Relaxed structures from a DFT study of the reaction GaCl(g) → GaCl* (adsorption of a growth species) on clean Ge(001)-2×1

They can include metastable forms and reference structures, such as a clean host or a free molecule. Learned potentials proposed many of the starting structures, and made any amorphous part.

A slab (ClGaGe112H32), relaxed in r2SCAN+rVV10 with the first 64 atoms held:
146
Lattice="16.001 0 0 0 16.001 0 0 0 25" pbc="T T F"
H 2 0.829 6
H 6 0.829 6
H 10.001 0.829 6
H 14.001 0.829 6
H 2 3.171 6
H 6 3.171 6
H 10.001 3.171 6
H 14.001 3.171 6
H 2 4.829 6
H 6 4.829 6
H 10.001 4.829 6
H 14.001 4.829 6
H 2 7.171 6
H 6 7.171 6
H 10.001 7.171 6
H 14.001 7.171 6
H 2 8.83 6
H 6 8.83 6
H 10.001 8.83 6
H 14.001 8.83 6
H 2 11.172 6
H 6 11.172 6
H 10.001 11.172 6
H 14.001 11.172 6
H 2 12.83 6
H 6 12.83 6
H 10.001 12.83 6
H 14.001 12.83 6
H 2 15.172 6
H 6 15.172 6
H 10.001 15.172 6
H 14.001 15.172 6
Ge 2 2 7
Ge 6 2 7
Ge 10.001 2 7
Ge 14.001 2 7
Ge 2 6 7
Ge 6 6 7
Ge 10.001 6 7
Ge 14.001 6 7
Ge 2 10.001 7
Ge 6 10.001 7
Ge 10.001 10.001 7
Ge 14.001 10.001 7
Ge 2 14.001 7
Ge 6 14.001 7
Ge 10.001 14.001 7
Ge 14.001 14.001 7
Ge 0 2 8.414
Ge 4 2 8.414
Ge 8.001 2 8.414
Ge 12.001 2 8.414
Ge 0 6 8.414
Ge 4 6 8.414
Ge 8.001 6 8.414
Ge 12.001 6 8.414
Ge 0 10.001 8.414
Ge 4 10.001 8.414
Ge 8.001 10.001 8.414
Ge 12.001 10.001 8.414
Ge 0 14.001 8.414
Ge 4 14.001 8.414
Ge 8.001 14.001 8.414
Ge 12.001 14.001 8.414
Ge 4.052 0.001 9.824
Ge 12.06 0.001 9.823
Ge 15.991 0.004 9.819
Ge 4.011 4 9.825
Ge 7.935 4 9.826
Ge 12.014 4 9.827
Ge 15.939 4.001 9.823
Ge 4.051 8 9.825
Ge 7.984 8.003 9.829
Ge 12.06 7.999 9.823
Ge 15.99 7.998 9.819
Ge 4.015 12 9.823
Ge 7.937 12.001 9.827
Ge 12.024 12 9.819
Ge 15.946 12.001 9.822
Ge 7.985 15.999 9.83
Ge 1.968 4 11.147
Ge 9.966 3.998 11.147
Ge 1.975 12 11.146
Ge 9.979 11.998 11.132
Ge 2.022 8.006 11.154
Ge 10.031 8.003 11.152
Ge 2.024 15.997 11.154
Ge 10.032 15.995 11.153
Ge 6.019 0.009 11.327
Ge 14.034 0.009 11.316
Ge 5.968 4.001 11.332
Ge 13.974 4.001 11.332
Ge 6.018 7.991 11.327
Ge 14.033 7.994 11.316
Ge 5.968 12.001 11.336
Ge 13.98 12.002 11.326
Ge 1.998 2.001 12.538
Ge 10.002 1.997 12.541
Ge 1.998 5.999 12.535
Ge 10.003 5.999 12.538
Ge 2.008 10.003 12.536
Ge 10.025 10.014 12.536
Ge 2.009 13.998 12.532
Ge 10.026 13.981 12.535
Ge 5.994 2.002 12.796
Ge 14.01 2.001 12.789
Ge 5.993 5.999 12.798
Ge 14.011 6.002 12.79
Ge 5.98 9.99 12.791
Ge 14.026 9.988 12.768
Ge 5.981 14.012 12.793
Ge 14.027 14.017 12.769
Ge 3.908 1.867 14.135
Ge 11.922 1.878 14.127
Ge 0.092 2.126 14.138
Ge 8.083 2.134 14.133
Ge 0.094 5.876 14.137
Ge 8.085 5.868 14.131
Ge 3.906 6.137 14.134
Ge 11.922 6.13 14.126
Ge 3.871 9.894 14.138
Ge 11.951 9.871 14.121
Ge 0.091 10.136 14.12
Ge 8.095 10.114 14.105
Ge 0.095 13.868 14.118
Ge 8.098 13.89 14.103
Ge 3.87 14.111 14.137
Ge 11.953 14.138 14.121
Ge 9 0.013 14.918
Ge 3.011 4.002 14.92
Ge 11.019 4.004 14.915
Ge 1.002 8.009 14.909
Ge 8.998 7.991 14.919
Ge 11.102 12.005 14.927
Ge 1.002 15.995 14.91
Ge 2.997 12.003 15.213
Ga 5.837 12 15.588
Ge 11.391 0.004 15.735
Ge 0.62 4.001 15.746
Ge 8.628 4.001 15.747
Ge 11.391 8.005 15.735
Ge 8.651 12.002 15.719
Ge 3.382 8.009 15.751
Ge 0.494 12.003 15.777
Ge 3.382 15.996 15.751
Cl 3.949 12.002 17.359

A slab (ClGaGe112H32), relaxed in r2SCAN+rVV10 with the first 64 atoms held:
146
Lattice="16.001 0 0 0 16.001 0 0 0 25" pbc="T T F"
H 2 0.829 6
H 6 0.829 6
H 10.001 0.829 6
H 14.001 0.829 6
H 2 3.171 6
H 6 3.171 6
H 10.001 3.171 6
H 14.001 3.171 6
H 2 4.829 6
H 6 4.829 6
H 10.001 4.829 6
H 14.001 4.829 6
H 2 7.171 6
H 6 7.171 6
H 10.001 7.171 6
H 14.001 7.171 6
H 2 8.83 6
H 6 8.83 6
H 10.001 8.83 6
H 14.001 8.83 6
H 2 11.172 6
H 6 11.172 6
H 10.001 11.172 6
H 14.001 11.172 6
H 2 12.83 6
H 6 12.83 6
H 10.001 12.83 6
H 14.001 12.83 6
H 2 15.172 6
H 6 15.172 6
H 10.001 15.172 6
H 14.001 15.172 6
Ge 2 2 7
Ge 6 2 7
Ge 10.001 2 7
Ge 14.001 2 7
Ge 2 6 7
Ge 6 6 7
Ge 10.001 6 7
Ge 14.001 6 7
Ge 2 10.001 7
Ge 6 10.001 7
Ge 10.001 10.001 7
Ge 14.001 10.001 7
Ge 2 14.001 7
Ge 6 14.001 7
Ge 10.001 14.001 7
Ge 14.001 14.001 7
Ge 0 2 8.414
Ge 4 2 8.414
Ge 8.001 2 8.414
Ge 12.001 2 8.414
Ge 0 6 8.414
Ge 4 6 8.414
Ge 8.001 6 8.414
Ge 12.001 6 8.414
Ge 0 10.001 8.414
Ge 4 10.001 8.414
Ge 8.001 10.001 8.414
Ge 12.001 10.001 8.414
Ge 0 14.001 8.414
Ge 4 14.001 8.414
Ge 8.001 14.001 8.414
Ge 12.001 14.001 8.414
Ge 4.063 -0.001 9.822
Ge 7.988 0 9.824
Ge 12.067 -0.001 9.823
Ge 15.987 0.001 9.826
Ge 4.01 3.998 9.821
Ge 7.946 4.003 9.832
Ge 12.011 4.003 9.831
Ge 15.943 3.998 9.818
Ge 4.063 8 9.824
Ge 7.984 7.999 9.824
Ge 12.051 7.999 9.825
Ge 15.988 8.001 9.824
Ge 4.013 12.002 9.822
Ge 7.942 12.002 9.825
Ge 12.016 12.003 9.822
Ge 15.944 12.003 9.819
Ge 2.033 0.001 11.143
Ge 10.036 0.002 11.141
Ge 1.968 4 11.145
Ge 2.032 8.001 11.145
Ge 1.969 12.001 11.145
Ge 9.976 12.007 11.148
Ge 9.974 4.009 11.176
Ge 10.022 7.996 11.152
Ge 14.03 0.002 11.334
Ge 5.967 3.992 11.321
Ge 13.977 3.988 11.317
Ge 6.028 7.996 11.333
Ge 14.024 7.997 11.32
Ge 5.969 12.001 11.324
Ge 13.977 12.012 11.317
Ge 6.029 15.996 11.326
Ge 1.999 2 12.535
Ge 10.007 1.992 12.541
Ge 1.998 6.001 12.533
Ge 1.999 10.001 12.537
Ge 9.968 10.001 12.518
Ge 2 14.002 12.532
Ge 9.999 14.007 12.538
Ge 9.975 6.021 12.573
Ge 5.994 1.993 12.781
Ge 13.997 2.001 12.797
Ge 5.985 5.984 12.784
Ge 14.023 5.986 12.766
Ge 5.992 10.006 12.783
Ge 14.023 10.009 12.762
Ge 5.999 13.998 12.791
Ge 14.001 14.002 12.794
Ge 3.914 1.868 14.128
Ge 11.913 1.863 14.146
Ge 0.086 2.128 14.13
Ge 8.081 2.113 14.112
Ge 0.089 5.864 14.129
Ge 8.062 5.863 14.12
Ge 11.943 6.043 14.102
Ge 3.909 6.128 14.126
Ge 3.914 9.868 14.13
Ge 11.916 9.988 14.056
Ge 0.087 10.13 14.132
Ge 8.089 10.132 14.092
Ge 0.089 13.87 14.129
Ge 8.084 13.878 14.134
Ge 3.911 14.129 14.127
Ge 11.915 14.161 14.135
Ge 0.988 -0.001 14.915
Ge 8.988 0 14.92
Ge 3.013 3.997 14.914
Ge 10.968 3.968 14.94
Ge 0.982 7.996 14.914
Ge 3.013 11.998 14.914
Ge 10.97 12.061 14.916
Ge 8.646 8.008 15.164
Ge 11.305 8.036 15.421
Ge 0.623 3.995 15.747
Ge 8.578 3.984 15.729
Ge 3.375 7.997 15.745
Ge 0.622 12.001 15.746
Ge 8.591 11.983 15.725
Ge 3.379 15.999 15.742
Ge 11.38 0.006 15.763
Ga 9.747 7.75 17.336
Cl 9.995 5.904 18.457
